Relaxed structures from a DFT study of F on O's site in amorphous Ga2O3

They can include metastable forms and reference structures, such as a clean host or a free molecule. Learned potentials proposed many of the starting structures, and made any amorphous part.

A periodic cell (FGa72O107, charge +1), relaxed in r2SCAN:
180
Lattice="12.8654 0 0 0 12.8654 0 0 0 12.8654" pbc="T T T"
Ga 8.895 3.39 0.011
O 7.614 4.747 0.015
O 12.736 12.096 0.029
Ga 10.731 6.226 0.174
O 4.991 11.206 0.181
O 6.487 7.139 0.287
Ga 5.872 4.264 0.38
Ga 6.815 11.22 0.409
O 3.399 0.974 0.517
O 12.047 9.493 0.463
O 1.794 6.291 0.635
Ga 11.035 11.302 0.584
Ga 7.01 1.373 0.801
Ga 1.941 2.057 1.027
Ga 7.961 6.436 1.016
O 2.599 3.842 1.076
Ga 2.168 8.034 1.063
O 9.618 10.072 1.072
Ga 5.293 8.155 1.193
Ga 4.308 12.458 1.348
O 8.39 2.371 1.502
O 12.817 4.128 1.466
Ga 11.456 1.439 1.69
O 10.452 12.759 1.684
O 5.819 0.591 2.016
O 0.418 1.407 2.011
O 11.008 6.249 1.961
O 3.704 7.78 2.039
Ga 1.514 5.167 2.089
O 5.495 4.023 2.192
O 6.11 9.431 2.21
O 7.556 11.487 2.161
Ga 12.169 9.18 2.324
O 8.36 5.498 2.548
O 1.067 8.559 2.541
Ga 8.352 9.834 2.505
O 10.739 2.856 2.647
O 8.398 7.991 2.627
Ga 11.638 4.639 2.833
O 3.728 11.538 2.81
O 11.966 10.96 2.879
O 2.692 2.213 3.014
Ga 3.845 3.67 2.991
O 5.888 6.652 3.077
Ga 6.793 4.849 3.334
O 3.059 5.34 3.267
Ga 9.981 6.881 3.421
Ga 10.21 12.06 3.38
Ga 9.087 2.6 3.499
Ga 6.676 12.608 3.456
O 0.369 5.429 3.584
F 8.642 0.599 3.695
Ga 1.073 1.726 3.715
Ga 4.139 6.869 3.677
O 11.177 8.393 3.685
Ga 5.304 9.77 3.822
O 7.404 3.161 3.934
O 9.308 10.58 3.981
Ga 1.958 8.908 4.13
O 10.566 5.211 4.228
Ga 7.348 7.332 4.187
Ga 2.786 11.934 4.266
O 1.257 0.074 4.415
O 11.37 0.167 4.429
O 3.812 8.825 4.375
Ga 12.772 11.601 4.453
O 6 11.275 4.577
O 1.546 10.564 4.729
O 4.564 3.541 4.8
O 6 0.787 4.897
O 12.833 2.569 4.889
O 9.115 7.549 5.005
O 6.454 8.725 4.964
O 7.036 5.656 5.061
Ga 10.328 9.424 5.077
Ga 6.151 2.547 5.154
O 9.929 2.758 5.277
Ga 0.662 6.105 5.282
O 1.69 7.609 5.385
O 4.139 6.489 5.55
Ga 11.316 1.606 5.618
O 11.786 10.561 5.676
Ga 10.688 4.593 5.936
Ga 3.702 4.751 5.944
O 3.62 12.12 5.901
O 1.798 4.686 5.959
Ga 5.498 12.236 6.158
O 12.049 6.253 6.387
Ga 0.734 3.294 6.456
Ga 7.598 4.924 6.634
Ga 3.247 7.738 6.646
O 6.82 3.232 6.679
Ga 6.42 8.859 6.765
O 9.745 9.194 6.807
O 9.345 5.419 6.858
Ga 9.279 7.321 6.922
O 11.859 3.593 7.033
O 8.827 12.009 7.138
O 1.525 1.822 7.178
Ga 2.505 11.34 7.171
O 11.586 0.763 7.296
O 2.89 9.511 7.286
Ga 12.398 10.448 7.397
O 5.992 10.53 7.374
O 7.517 7.599 7.504
O 6.242 0.122 7.643
O 0.794 11.81 7.649
O 4.198 4.569 7.687
O 4.979 8.107 7.789
O 0.149 8.77 7.793
Ga 10.117 12.786 8.042
O 2.374 6.906 8.114
Ga 12.094 7.048 8.139
Ga 5.804 3.582 8.249
Ga 2.899 2.354 8.341
O 6.815 5.179 8.294
Ga 7.438 11.61 8.261
O 4.656 2.082 8.359
Ga 0.311 0.826 8.53
O 10.339 7.539 8.558
O 3.623 11.66 8.611
Ga 9.791 9.33 8.742
Ga 4.317 9.818 8.697
O 10.977 10.906 8.663
Ga 6.16 6.827 8.766
Ga 11.617 3.799 8.923
O 2.114 3.868 9.045
Ga 1.644 8.443 8.987
O 12.379 5.477 9.148
O 9.868 3.829 9.248
Ga 3.15 5.494 9.154
O 8.134 10.001 9.198
Ga 5.98 0.917 9.315
O 6.942 2.538 9.416
O 12.706 2.437 9.537
O 9.645 0.829 9.561
O 2.072 1.094 9.565
Ga 8.771 2.544 9.74
O 4.776 6.116 9.872
O 2.977 9.2 9.943
O 0.274 7.731 10.038
O 7.297 12.504 9.954
Ga 3.182 12.58 10.12
O 12.45 12.807 10.125
O 5.256 10.222 10.293
O 6.727 7.651 10.37
Ga 6.9 9.479 10.49
Ga 11.434 11.269 10.452
Ga 1.435 2.928 10.589
O 4.686 0.642 10.692
Ga 0.397 5.979 10.749
O 2.271 5.909 10.833
O 10.38 9.228 10.903
O 0.019 10.196 10.861
Ga 8.697 0.157 11.163
O 3.201 3.266 11.388
Ga 12.109 8.587 11.444
O 0.368 4.255 11.49
Ga 5.36 6.891 11.512
O 2.655 11.532 11.502
O 8.693 2.111 11.567
Ga 3.765 9.909 11.611
O 10.224 11.899 11.723
Ga 12.559 0.742 11.775
Ga 4.252 1.891 11.961
O 12.11 6.829 12.066
O 1.111 1.831 12.164
O 7.568 9.866 12.181
Ga 1.08 10.834 12.244
Ga 2.86 4.967 12.348
O 4.487 8.353 12.331
Ga 9.254 9.099 12.398
O 4.66 5.402 12.517
O 11.392 1.872 12.731
O 5.839 2.49 12.69
Ga 12.106 3.596 12.719
O 10.43 4.429 12.672
O 7.556 12.802 12.655
O 9.253 7.28 12.802
O 2.155 9.48 12.838

A periodic cell (FGa72O107, charge +1), relaxed in HSE06:
180
Lattice="12.8654 0 0 0 12.8654 0 0 0 12.8654" pbc="T T T"
Ga 8.875 3.396 0.013
O 12.742 12.101 0.013
O 7.603 4.753 0.052
Ga 10.704 6.223 0.176
O 4.997 11.225 0.174
O 6.461 7.135 0.297
Ga 5.863 4.263 0.398
Ga 6.813 11.219 0.408
O 3.398 0.986 0.51
O 12.05 9.513 0.48
O 1.782 6.297 0.637
Ga 11.034 11.31 0.55
Ga 7.008 1.369 0.799
Ga 1.94 2.066 1.016
Ga 7.939 6.46 1.034
O 2.581 3.85 1.066
Ga 2.154 8.038 1.069
O 9.623 10.088 1.058
Ga 5.266 8.169 1.181
Ga 4.302 12.466 1.338
O 8.381 2.371 1.496
O 12.802 4.129 1.456
Ga 11.466 1.446 1.677
O 10.496 12.748 1.689
O 5.824 0.579 2.011
O 0.425 1.419 2.007
O 10.984 6.233 1.96
O 3.692 7.755 2.024
Ga 1.51 5.163 2.08
O 5.49 4.025 2.209
O 6.071 9.434 2.198
O 7.544 11.467 2.166
Ga 12.174 9.196 2.334
Ga 8.392 9.85 2.504
O 10.737 2.843 2.648
O 8.342 5.543 2.575
O 8.384 8.019 2.628
O 1.067 8.572 2.552
Ga 11.634 4.637 2.825
O 3.687 11.573 2.787
O 11.988 10.958 2.925
O 2.686 2.231 3.01
Ga 3.845 3.671 3.014
O 5.881 6.647 3.09
Ga 6.791 4.851 3.348
O 3.055 5.335 3.265
Ga 9.971 6.868 3.421
Ga 10.271 12.049 3.38
Ga 6.663 12.59 3.449
Ga 9.091 2.574 3.503
O 0.37 5.42 3.573
F 8.674 0.605 3.679
Ga 1.078 1.718 3.711
Ga 4.132 6.864 3.672
O 11.161 8.394 3.669
Ga 5.316 9.74 3.825
O 7.418 3.167 3.938
O 9.337 10.592 3.977
Ga 1.963 8.912 4.138
O 10.575 5.202 4.226
Ga 7.345 7.329 4.178
O 3.811 8.806 4.348
Ga 2.798 11.944 4.269
O 1.267 0.073 4.416
O 11.389 0.144 4.468
Ga 12.797 11.592 4.491
O 5.958 11.273 4.561
O 1.572 10.568 4.744
O 4.566 3.532 4.814
O 6.037 0.778 4.899
O 12.846 2.553 4.896
O 9.108 7.527 4.993
O 6.461 8.72 4.97
O 7.021 5.659 5.069
Ga 10.346 9.428 5.069
Ga 6.163 2.541 5.15
O 9.945 2.746 5.278
Ga 0.668 6.097 5.267
O 1.682 7.61 5.385
O 4.117 6.488 5.55
Ga 11.33 1.599 5.621
O 11.817 10.524 5.696
Ga 10.674 4.57 5.926
O 3.625 12.135 5.904
O 1.799 4.68 5.955
Ga 3.703 4.75 5.952
Ga 5.502 12.229 6.157
O 12.057 6.254 6.366
Ga 0.737 3.291 6.454
Ga 7.59 4.929 6.634
O 6.817 3.238 6.673
Ga 3.234 7.732 6.652
O 9.34 5.412 6.845
Ga 6.425 8.855 6.769
O 9.717 9.193 6.775
Ga 9.267 7.315 6.903
O 11.868 3.611 7.031
O 1.526 1.829 7.187
Ga 2.518 11.331 7.164
O 8.836 12.01 7.168
O 11.589 0.771 7.305
O 2.923 9.511 7.261
Ga 12.421 10.428 7.417
O 6.01 10.531 7.361
O 7.519 7.598 7.507
O 6.235 0.114 7.646
O 0.805 11.794 7.641
O 4.2 4.571 7.69
O 4.992 8.107 7.796
O 0.158 8.747 7.832
O 2.384 6.904 8.129
Ga 12.083 7.04 8.098
Ga 10.122 12.805 8.052
Ga 5.803 3.582 8.241
O 6.806 5.182 8.289
Ga 7.435 11.613 8.266
O 4.657 2.088 8.358
Ga 2.899 2.341 8.353
Ga 0.316 0.836 8.533
O 10.343 7.56 8.522
O 3.624 11.646 8.609
Ga 9.777 9.343 8.695
Ga 4.317 9.808 8.688
O 10.986 10.889 8.66
Ga 6.159 6.826 8.772
Ga 11.632 3.819 8.921
Ga 1.642 8.409 9.027
O 2.131 3.859 9.052
O 12.383 5.508 9.144
Ga 3.155 5.486 9.163
O 8.133 10 9.2
Ga 5.985 0.926 9.308
O 9.889 3.829 9.263
O 6.95 2.543 9.401
O 12.719 2.45 9.523
O 9.634 0.841 9.561
O 2.073 1.078 9.56
Ga 8.775 2.558 9.742
O 4.774 6.119 9.877
O 2.978 9.205 9.93
O 7.296 12.515 9.953
O 0.304 7.748 10.113
Ga 3.191 12.573 10.113
O 12.431 12.818 10.114
O 5.257 10.204 10.281
O 6.726 7.645 10.375
Ga 11.433 11.267 10.446
Ga 6.901 9.47 10.49
Ga 1.429 2.946 10.592
O 4.682 0.657 10.678
O 2.259 5.883 10.836
Ga 0.385 5.99 10.766
O 10.384 9.23 10.926
O 0.009 10.207 10.875
Ga 8.691 0.168 11.16
O 3.193 3.264 11.396
O 0.327 4.255 11.468
Ga 5.359 6.887 11.516
Ga 12.103 8.595 11.467
O 2.662 11.521 11.49
O 8.683 2.123 11.564
Ga 3.759 9.9 11.592
O 10.225 11.908 11.709
Ga 12.564 0.746 11.764
Ga 4.252 1.896 11.956
O 12.079 6.831 12.076
O 1.107 1.839 12.154
O 7.566 9.867 12.177
Ga 1.087 10.837 12.24
O 4.485 8.356 12.316
Ga 2.864 4.968 12.352
Ga 9.248 9.1 12.398
O 4.661 5.391 12.512
O 11.4 1.874 12.724
O 5.832 2.491 12.702
Ga 12.087 3.604 12.713
O 10.41 4.427 12.677
O 7.566 12.8 12.662
O 9.235 7.287 12.821
O 2.149 9.477 12.836

A periodic cell (FGa72O107, charge -1), relaxed in r2SCAN:
180
Lattice="12.8654 0 0 0 12.8654 0 0 0 12.8654" pbc="T T T"
Ga 8.921 3.346 0.026
O 7.603 4.704 -0.001
O 2.232 9.557 0.073
O 4.975 11.214 0.097
O 12.76 12.081 0.119
Ga 10.731 6.254 0.199
O 6.437 7.074 0.254
O 3.294 0.941 0.441
Ga 5.86 4.222 0.373
Ga 6.796 11.176 0.427
O 1.787 6.281 0.597
O 12.19 9.298 0.587
Ga 6.988 1.325 0.731
Ga 1.833 2.037 0.926
Ga 7.948 6.396 0.888
O 2.536 3.803 1.049
Ga 2.186 8.022 1.048
O 9.795 10.203 1.145
Ga 5.282 8.101 1.192
Ga 11.42 11.233 1.171
Ga 4.222 12.433 1.261
O 8.326 2.328 1.446
O 12.773 4.213 1.394
Ga 11.421 1.516 1.719
O 5.734 0.565 1.928
O 10.581 12.774 1.855
O 0.39 1.496 2.023
O 11.077 6.416 1.97
O 3.701 7.673 2
Ga 1.513 5.156 2.059
O 5.944 9.511 2.103
O 5.509 4.013 2.192
O 7.523 11.502 2.196
Ga 12.274 8.918 2.4
O 8.346 5.651 2.514
O 10.68 2.974 2.569
O 1.146 8.332 2.639
Ga 8.597 10.022 2.583
O 8.399 8.211 2.68
Ga 11.618 4.685 2.796
O 12.329 10.776 2.79
O 3.736 11.584 2.791
O 2.726 2.173 3.01
Ga 3.856 3.62 2.996
O 5.882 6.682 3.021
Ga 6.853 4.822 3.3
O 3.073 5.29 3.255
Ga 9.936 6.934 3.411
Ga 6.464 12.547 3.389
Ga 9.135 2.376 3.574
O 0.399 5.395 3.559
Ga 9.727 12.779 3.598
Ga 1.091 1.758 3.723
Ga 4.134 6.836 3.662
O 11.107 8.463 3.763
Ga 5.302 9.712 3.785
O 7.469 3.143 3.901
O 9.47 10.917 3.967
Ga 7.312 7.33 4.123
O 10.62 5.321 4.186
Ga 1.977 8.905 4.192
O 1.268 0.072 4.35
O 3.817 8.768 4.332
Ga 2.795 11.948 4.259
Ga 12.739 11.647 4.397
O 11.418 0.179 4.452
O 5.938 11.232 4.578
O 4.576 3.48 4.796
O 1.593 10.572 4.762
O 6.051 0.761 4.867
O 12.854 2.575 4.907
O 6.904 5.59 5.026
O 8.974 7.287 4.959
O 6.415 8.695 4.958
Ga 10.422 9.707 5.017
Ga 6.204 2.536 5.103
O 10.083 2.936 5.215
Ga 0.703 6.069 5.25
O 1.706 7.588 5.431
O 4.134 6.455 5.541
Ga 11.277 1.602 5.664
O 11.905 10.574 5.732
Ga 10.723 4.642 5.879
Ga 3.705 4.712 5.912
O 3.665 12.177 5.887
O 1.809 4.658 5.96
F 9.314 0.811 6.221
Ga 5.542 12.214 6.174
O 12.071 6.252 6.313
O 9.413 9.251 6.444
Ga 0.725 3.271 6.484
O 6.861 3.179 6.649
Ga 7.62 4.897 6.558
Ga 3.268 7.704 6.671
Ga 9.245 7.318 6.815
Ga 6.427 8.817 6.756
O 9.356 5.389 6.864
O 11.87 3.646 7.061
O 1.531 1.794 7.169
O 3.03 9.514 7.232
Ga 2.601 11.326 7.15
O 11.648 0.738 7.322
O 5.978 10.488 7.39
O 7.515 7.563 7.496
Ga 12.578 10.4 7.454
O 6.395 0.076 7.623
O 4.175 4.499 7.66
O 9.017 11.521 7.678
O 0.917 11.783 7.672
Ga 9.932 0.197 7.84
O 5.008 8.047 7.806
O 0.32 8.684 7.773
Ga 12.071 7.111 8.015
O 2.425 6.874 8.146
O 4.657 1.998 8.236
Ga 5.781 3.557 8.17
O 6.807 5.144 8.214
Ga 9.649 9.71 8.244
Ga 2.897 2.318 8.32
O 10.376 7.813 8.256
Ga 7.35 11.487 8.455
Ga 0.269 0.787 8.555
O 3.717 11.658 8.605
Ga 4.382 9.789 8.7
O 11.212 10.639 8.68
Ga 6.175 6.77 8.754
Ga 11.599 3.875 8.923
O 2.098 3.82 9.039
O 12.351 5.592 9.101
Ga 1.698 8.372 9.075
Ga 3.137 5.424 9.151
Ga 5.989 0.936 9.274
O 8.071 9.85 9.267
O 9.456 1.039 9.364
O 6.861 2.606 9.424
O 9.883 3.99 9.418
O 12.642 2.442 9.493
O 2.061 1.091 9.567
Ga 8.702 2.71 9.723
O 4.775 6.019 9.847
O 3.035 9.216 9.94
O 7.244 12.531 10.013
Ga 3.174 12.574 10.082
O 12.477 12.736 10.106
O 0.373 7.791 10.185
O 5.345 10.142 10.31
O 6.72 7.505 10.407
Ga 11.392 11.145 10.462
O 4.67 0.668 10.637
Ga 1.334 2.848 10.57
Ga 6.95 9.306 10.602
Ga 0.369 6 10.729
O 2.258 5.87 10.813
O 0.09 10.222 10.948
Ga 8.716 0.236 11.102
O 10.509 9.38 11.129
O 3.086 3.201 11.397
O 0.293 4.252 11.407
O 8.616 2.151 11.523
Ga 5.294 6.812 11.495
O 2.711 11.537 11.485
O 10.329 12.244 11.541
Ga 12.193 8.616 11.578
Ga 3.835 9.925 11.633
Ga 12.224 0.627 11.771
Ga 4.205 1.872 11.927
O 12.068 6.795 12.031
O 0.87 1.799 12.143
Ga 2.806 4.922 12.327
O 4.459 8.299 12.307
O 7.612 9.805 12.278
Ga 1.147 10.891 12.264
O 4.619 5.318 12.493
Ga 9.368 9.196 12.53
O 7.569 12.746 12.641
O 5.779 2.458 12.672
Ga 12.072 3.588 12.674
O 10.393 4.464 12.713
O 11.24 1.916 12.756
O 9.26 7.337 12.827

A periodic cell (FGa72O107, charge -1), relaxed in HSE06:
180
Lattice="12.8654 0 0 0 12.8654 0 0 0 12.8654" pbc="T T T"
Ga 8.887 3.36 0.025
O 7.581 4.72 0.029
O 2.225 9.555 0.074
O 4.983 11.221 0.095
O 12.763 12.077 0.115
Ga 10.697 6.257 0.2
O 6.413 7.086 0.266
O 3.292 0.943 0.435
Ga 5.846 4.219 0.396
Ga 6.803 11.195 0.41
O 1.778 6.283 0.596
O 12.189 9.291 0.603
Ga 6.983 1.327 0.733
Ga 1.824 2.04 0.891
Ga 7.921 6.418 0.909
O 2.508 3.8 1.037
Ga 2.174 8.022 1.051
O 9.801 10.217 1.142
Ga 5.255 8.13 1.175
Ga 11.436 11.232 1.181
Ga 4.219 12.435 1.25
O 8.315 2.332 1.437
O 12.752 4.225 1.374
Ga 11.43 1.529 1.71
O 5.734 0.556 1.918
O 10.615 12.779 1.868
O 0.401 1.521 2.013
Ga 1.507 5.146 2.045
O 11.053 6.408 1.968
O 3.694 7.657 1.985
O 5.919 9.509 2.112
O 5.507 4.008 2.213
O 7.51 11.495 2.191
Ga 12.274 8.916 2.411
O 8.327 5.68 2.532
O 10.683 2.971 2.573
O 1.142 8.332 2.647
Ga 8.607 10.034 2.579
O 8.391 8.233 2.693
Ga 11.61 4.689 2.785
O 12.33 10.767 2.799
O 3.739 11.614 2.788
O 2.739 2.186 3.027
Ga 3.862 3.621 3.032
O 5.878 6.67 3.037
O 3.07 5.286 3.244
Ga 6.853 4.82 3.317
Ga 9.93 6.929 3.415
Ga 6.429 12.524 3.377
O 0.401 5.378 3.548
Ga 9.152 2.369 3.594
Ga 9.757 12.778 3.603
Ga 1.108 1.748 3.712
Ga 4.132 6.828 3.652
O 11.092 8.465 3.756
Ga 5.306 9.687 3.798
O 7.486 3.143 3.91
O 9.474 10.924 3.965
Ga 7.309 7.329 4.119
O 10.62 5.316 4.182
Ga 1.978 8.895 4.199
O 1.271 0.058 4.321
O 3.812 8.749 4.308
Ga 2.801 11.944 4.257
Ga 12.753 11.626 4.407
O 11.432 0.149 4.48
O 5.915 11.223 4.577
O 4.591 3.482 4.816
O 1.605 10.566 4.752
O 6.065 0.751 4.857
O 0.015 2.548 4.916
O 6.907 5.589 5.035
O 8.969 7.286 4.958
O 6.41 8.683 4.97
Ga 10.418 9.708 5.016
Ga 6.22 2.526 5.105
O 10.116 2.925 5.22
Ga 0.723 6.052 5.233
O 1.696 7.585 5.441
O 4.112 6.455 5.538
Ga 11.31 1.593 5.655
O 11.925 10.53 5.734
Ga 10.728 4.638 5.874
Ga 3.718 4.713 5.927
O 3.661 12.175 5.887
O 1.821 4.644 5.953
F 9.292 0.811 6.211
Ga 5.537 12.213 6.169
O 12.086 6.243 6.284
O 9.391 9.265 6.433
Ga 0.736 3.264 6.486
O 6.861 3.186 6.648
Ga 7.62 4.901 6.563
Ga 3.262 7.696 6.682
O 9.357 5.389 6.848
Ga 9.232 7.32 6.806
Ga 6.429 8.811 6.764
O 11.895 3.676 7.062
Ga 2.603 11.313 7.148
O 1.534 1.789 7.177
O 3.056 9.511 7.207
O 11.639 0.751 7.324
O 5.987 10.483 7.39
O 7.517 7.564 7.504
Ga 12.583 10.373 7.468
O 6.38 0.066 7.622
O 4.191 4.515 7.669
O 9.025 11.537 7.7
O 0.916 11.758 7.657
Ga 9.916 0.228 7.829
O 5.017 8.043 7.814
O 0.32 8.66 7.836
Ga 12.065 7.096 7.964
O 4.661 2.007 8.235
Ga 5.786 3.562 8.168
O 6.809 5.148 8.215
O 2.44 6.87 8.165
O 10.386 7.818 8.211
Ga 9.642 9.719 8.228
Ga 2.898 2.291 8.332
Ga 7.351 11.491 8.454
Ga 0.262 0.796 8.555
O 3.714 11.649 8.599
Ga 4.392 9.789 8.687
O 11.213 10.613 8.682
Ga 6.176 6.769 8.765
Ga 11.621 3.902 8.922
O 2.124 3.802 9.041
O 12.367 5.634 9.1
Ga 1.709 8.343 9.116
Ga 3.147 5.412 9.162
Ga 5.996 0.947 9.265
O 8.072 9.853 9.26
O 9.441 1.063 9.35
O 6.868 2.614 9.413
O 9.905 3.998 9.414
O 12.659 2.458 9.468
O 2.06 1.071 9.562
Ga 8.709 2.733 9.718
O 4.779 6.021 9.86
O 3.047 9.23 9.921
O 7.247 12.545 10.003
Ga 3.182 12.565 10.076
O 12.46 12.747 10.094
O 0.471 7.809 10.318
O 5.351 10.136 10.301
O 6.719 7.508 10.413
Ga 11.382 11.147 10.456
O 4.667 0.679 10.622
Ga 1.329 2.857 10.566
Ga 6.955 9.308 10.596
O 2.251 5.822 10.816
Ga 0.364 6.008 10.752
O 0.069 10.239 10.961
Ga 8.716 0.259 11.089
O 10.511 9.383 11.146
O 3.076 3.19 11.41
O 0.243 4.243 11.377
O 8.62 2.173 11.512
Ga 5.298 6.812 11.503
O 2.717 11.527 11.478
O 10.322 12.259 11.515
Ga 12.192 8.623 11.604
Ga 3.835 9.921 11.61
Ga 12.228 0.621 11.767
Ga 4.205 1.87 11.923
O 12.011 6.791 12.013
O 0.874 1.787 12.118
Ga 2.814 4.915 12.334
O 4.455 8.305 12.292
O 7.615 9.818 12.27
Ga 1.151 10.888 12.257
O 4.62 5.313 12.497
Ga 9.365 9.204 12.536
O 7.571 12.763 12.631
O 5.769 2.461 12.683
Ga 12.037 3.606 12.664
O 10.362 4.467 12.721
O 11.256 1.917 12.751
O 9.235 7.35 12.852
